Relaxed crystal structures

LiYSn (F-43m), relaxed in r2SCAN:
{"group": "F-43m", "cell": {"a": 7.003}, "sites": [["Li", "4b", 0.5, 0.5, 0.5], ["Y", "4a", 0, 0, 0], ["Sn", "4c", 0.25, 0.25, 0.25]]}
